Relaxed structures: TaSnSe2

A uniaxial stress strained TaSnSe2 along [1-100]. Positive strain is tensile. Indices refer to the conventional cell of the ordered crystal (P-6m2). The atoms and the rest of the lattice relaxed, so that the only stress is the imposed one.

TaSnSe2 (P-6m2), relaxed in rev-vdW-DF2 (CP2K):
{"group": "P-6m2", "cell": {"a": 3.449, "c": 9.371}, "sites": [["Se", "2g", 0, 0, 0.3213], ["Sn", "1a", 0, 0, 0], ["Ta", "1d", "1/3", "2/3", 0.5]]}

TaSnSe2 (P-6m2), -0.75% uniaxial strain along [1-100], relaxed in r2SCAN (our DFT code):
{"group": "Amm2", "cell": {"a": 9.248, "b": 3.445, "c": 5.909}, "sites": [["Se", "4c", 0.3201, 0, 0.9995], ["Sn", "2a", 0, 0, 0.0008], ["Ta", "2b", 0.5, 0, 0.3335]]}

TaSnSe2 (P-6m2), -0.75% uniaxial strain along [1-100], relaxed in PBEsol (our DFT code):
{"group": "Amm2", "cell": {"a": 9.198, "b": 3.399, "c": 5.829}, "sites": [["Se", "4c", 0.3182, 0, 0.9993], ["Sn", "2a", 0, 0, 0.0012], ["Ta", "2b", 0.5, 0, 0.3334]]}

TaSnSe2 (P-6m2), -0.75% uniaxial strain along [1-100], relaxed in HSE06 (our DFT code):
{"group": "Amm2", "cell": {"a": 9.233, "b": 3.424, "c": 5.875}, "sites": [["Se", "4c", 0.3199, 0, 0.9996], ["Sn", "2a", 0, 0, 0.0004], ["Ta", "2b", 0.5, 0, 0.3337]]}

TaSnSe2 (P-6m2), -0.75% uniaxial strain along [1-100], relaxed in rev-vdW-DF2 (CP2K):
{"group": "Amm2", "cell": {"a": 9.378, "b": 3.457, "c": 5.93}, "sites": [["Se", "4c", 0.3211, 0, 0.9994], ["Sn", "2a", 0, 0, 0.001], ["Ta", "2b", 0.5, 0, 0.3335]]}

TaSnSe2 (P-6m2), -1.5% uniaxial strain along [1-100], relaxed in r2SCAN (our DFT code):
{"group": "Amm2", "cell": {"a": 9.254, "b": 3.454, "c": 5.864}, "sites": [["Se", "4c", 0.3199, 0, 0.999], ["Sn", "2a", 0, 0, 0.0017], ["Ta", "2b", 0.5, 0, 0.3337]]}

TaSnSe2 (P-6m2), -1.5% uniaxial strain along [1-100], relaxed in PBEsol (our DFT code):
{"group": "Amm2", "cell": {"a": 9.204, "b": 3.408, "c": 5.785}, "sites": [["Se", "4c", 0.318, 0, 0.9987], ["Sn", "2a", 0, 0, 0.0025], ["Ta", "2b", 0.5, 0, 0.3336]]}

TaSnSe2 (P-6m2), -1.5% uniaxial strain along [1-100], relaxed in HSE06 (our DFT code):
{"group": "Amm2", "cell": {"a": 9.238, "b": 3.431, "c": 5.831}, "sites": [["Se", "4c", 0.3196, 0, 0.9992], ["Sn", "2a", 0, 0, 0.0011], ["Ta", "2b", 0.5, 0, 0.3339]]}

TaSnSe2 (P-6m2), -1.5% uniaxial strain along [1-100], relaxed in rev-vdW-DF2 (CP2K):
{"group": "Amm2", "cell": {"a": 9.384, "b": 3.466, "c": 5.885}, "sites": [["Se", "4c", 0.3208, 0, 0.9989], ["Sn", "2a", 0, 0, 0.0018], ["Ta", "2b", 0.5, 0, 0.3338]]}

TaSnSe2 (P-6m2), -2.25% uniaxial strain along [1-100], relaxed in r2SCAN (our DFT code):
{"group": "Amm2", "cell": {"a": 9.259, "b": 3.463, "c": 5.819}, "sites": [["Se", "4c", 0.3197, 0, 0.9984], ["Sn", "2a", 0, 0, 0.0025], ["Ta", "2b", 0.5, 0, 0.3339]]}

TaSnSe2 (P-6m2), -2.25% uniaxial strain along [1-100], relaxed in PBEsol (our DFT code):
{"group": "Amm2", "cell": {"a": 9.209, "b": 3.417, "c": 5.741}, "sites": [["Se", "4c", 0.3177, 0, 0.9979], ["Sn", "2a", 0, 0, 0.0037], ["Ta", "2b", 0.5, 0, 0.3337]]}

TaSnSe2 (P-6m2), -2.25% uniaxial strain along [1-100], relaxed in HSE06 (our DFT code):
{"group": "Amm2", "cell": {"a": 9.243, "b": 3.438, "c": 5.787}, "sites": [["Se", "4c", 0.3194, 0, 0.9987], ["Sn", "2a", 0, 0, 0.0018], ["Ta", "2b", 0.5, 0, 0.3342]]}

TaSnSe2 (P-6m2), -2.25% uniaxial strain along [1-100], relaxed in rev-vdW-DF2 (CP2K):
{"group": "Amm2", "cell": {"a": 9.39, "b": 3.475, "c": 5.84}, "sites": [["Se", "4c", 0.3206, 0, 0.9984], ["Sn", "2a", 0, 0, 0.0025], ["Ta", "2b", 0.5, 0, 0.3341]]}

TaSnSe2 (P-6m2), -2.25% uniaxial strain along [1-100], other dimensions held, relaxed in r2SCAN (our DFT code):
{"group": "Amm2", "cell": {"a": 9.241, "b": 3.437, "c": 5.819}, "sites": [["Se", "4c", 0.319, 0, 0.9987], ["Sn", "2a", 0, 0, 0.0022], ["Ta", "2b", 0.5, 0, 0.3337]]}

TaSnSe2 (P-6m2), -2.25% uniaxial strain along [1-100], other dimensions held, relaxed in HSE06 (our DFT code):
{"group": "Amm2", "cell": {"a": 9.227, "b": 3.418, "c": 5.787}, "sites": [["Se", "4c", 0.3188, 0, 0.9989], ["Sn", "2a", 0, 0, 0.0016], ["Ta", "2b", 0.5, 0, 0.334]]}

TaSnSe2 (P-6m2), -2.25% uniaxial strain along [1-100], other dimensions held, relaxed in rev-vdW-DF2 (CP2K):
{"group": "Amm2", "cell": {"a": 9.37, "b": 3.45, "c": 5.84}, "sites": [["Se", "4c", 0.3199, 0, 0.9987], ["Sn", "2a", 0, 0, 0.0021], ["Ta", "2b", 0.5, 0, 0.3338]]}
